Relaxed structures: I41/amd Sn(110) on Pm-3m YZn(110)

7 cells of Sn(110) on 5 of YZn(110), with [1-1-3] along [1-11]; the film is strained by −0.5% and −2.5% in the plane and +1.3% along its normal. The learned potential PET-MAD placed the film on the substrate, for up to three pairs of terminations. DFT then relaxed up to 6 Å on each side of the interface, with the rest of the substrate held and the rest of the film rigid, and the same atoms of each slab alone.

The interface (Sn42Y25Zn25), relaxed in r2SCAN+rVV10:
92
Lattice="3.5529 5.0246 0 -10.6588 10.0492 0 0 0 35.84" pbc="T T F"
Zn -1.779 2.506 6.607
Y -3.556 5.019 6.553
Y -0.003 5.019 6.553
Y 3.55 5.019 6.553
Zn -5.332 7.53 6.607
Zn -1.779 7.53 6.607
Y -7.109 10.044 6.553
Y -3.556 10.044 6.553
Zn -8.884 12.555 6.607
Zn -5.332 12.555 6.607
Y 0.004 2.509 9.048
Zn -5.326 5.024 8.998
Zn -1.773 5.024 8.998
Zn 1.78 5.024 8.998
Y -7.102 7.534 9.048
Y -3.549 7.534 9.048
Y 0.003 7.534 9.048
Zn -8.879 10.049 8.998
Zn -5.326 10.049 8.998
Y -7.102 12.558 9.048
Y 0 0 11.539
Zn -1.776 2.512 11.539
Zn 1.776 2.512 11.539
Y -3.553 5.025 11.539
Y 0 5.025 11.539
Zn -5.329 7.537 11.539
Zn -1.777 7.537 11.539
Y -7.106 10.049 11.539
Y -3.553 10.049 11.539
Zn -5.329 12.562 11.539
Zn -8.887 10.042 13.931
Y 0.065 2.583 14.02
Zn 1.806 5.049 13.955
Y -7.17 7.458 14.011
Y -3.56 7.531 13.957
Y 0.036 7.566 13.991
Zn -1.788 5.041 14.14
Zn -5.35 9.998 14.075
Y -7.11 12.54 14.065
Zn -1.784 10.041 14.285
Zn -5.274 7.389 16.326
Zn -1.847 7.602 16.33
Y 0.009 0.137 16.401
Zn -1.649 2.658 16.401
Y 0.112 5.15 16.532
Y -7.229 9.847 16.479
Zn -5.67 12.475 16.59
Zn -8.682 12.6 16.596
Y -3.478 4.998 16.745
Y -3.712 10.011 16.744
Sn -6.693 7.363 18.68
Sn -3.568 7.441 18.702
Sn -0.474 7.674 18.72
Sn -1.067 3.697 18.953
Sn 1.995 4.425 18.975
Sn -9.022 10.209 19.024
Sn -5.975 10.95 19.053
Sn -3.317 9.722 20.609
Sn -3.856 5.133 20.678
Sn -1.325 1.581 20.969
Sn -0.87 5.885 21.032
Sn -8.914 12.382 20.991
Sn -5.845 13.118 21.034
Sn -6.264 8.842 21.187
Sn -2.592 3.404 23.044
Sn -4.967 6.956 23.038
Sn -2.075 7.783 23.002
Sn 0.478 4.093 23.083
Sn -7.643 10.65 23.12
Sn -4.49 11.339 23.067
Sn -7.128 14.9 23.103
Sn 0.237 1.99 25.144
Sn -2.3 5.579 25.144
Sn 0.745 6.296 25.144
Sn -7.884 8.45 25.144
Sn -4.838 9.168 25.144
Sn -1.793 9.885 25.144
Sn -7.376 12.757 25.144
Sn -1.04 3.781 27.283
Sn 2.006 4.499 27.283
Sn -6.623 6.652 27.283
Sn -3.578 7.37 27.283
Sn -0.532 8.088 27.283
Sn -9.161 10.241 27.283
Sn -6.116 10.959 27.283
Sn -1.284 1.626 29.318
Sn -3.822 5.215 29.318
Sn -0.777 5.933 29.318
Sn -6.36 8.804 29.318
Sn -3.315 9.522 29.318
Sn -8.898 12.393 29.318
Sn -5.853 13.111 29.318

The strained slab of I41/amd Sn(110) alone (Sn42), relaxed in r2SCAN+rVV10:
42
Lattice="3.5529 5.0246 0 -10.6588 10.0492 0 0 0 24" pbc="T T F"
Sn -0.428 3.652 6.723
Sn 2.617 4.37 6.723
Sn -6.011 6.523 6.723
Sn -2.966 7.241 6.723
Sn 0.079 7.959 6.723
Sn -8.55 10.112 6.723
Sn -5.504 10.83 6.723
Sn -1.388 1.502 8.71
Sn -3.926 5.091 8.71
Sn -0.881 5.809 8.71
Sn -6.464 8.68 8.71
Sn -3.418 9.398 8.71
Sn -9.002 12.269 8.71
Sn -5.956 12.987 8.709
Sn -2.175 3.424 10.931
Sn 0.871 4.142 10.931
Sn -4.713 7.013 10.931
Sn -1.667 7.731 10.931
Sn -10.296 9.884 10.931
Sn -7.25 10.602 10.931
Sn -4.205 11.32 10.931
Sn 0.225 2.012 13.024
Sn -2.313 5.601 13.024
Sn 0.732 6.319 13.024
Sn -7.896 8.472 13.024
Sn -4.851 9.19 13.024
Sn -1.806 9.908 13.024
Sn -7.389 12.779 13.024
Sn -1.053 3.803 15.163
Sn 1.993 4.521 15.163
Sn -6.636 6.674 15.163
Sn -3.59 7.392 15.163
Sn -0.545 8.11 15.163
Sn -9.174 10.263 15.163
Sn -6.128 10.981 15.163
Sn -1.297 1.648 17.198
Sn -3.835 5.237 17.198
Sn -0.79 5.955 17.198
Sn -6.373 8.826 17.198
Sn -3.327 9.544 17.198
Sn -8.911 12.415 17.198
Sn -5.865 13.133 17.198
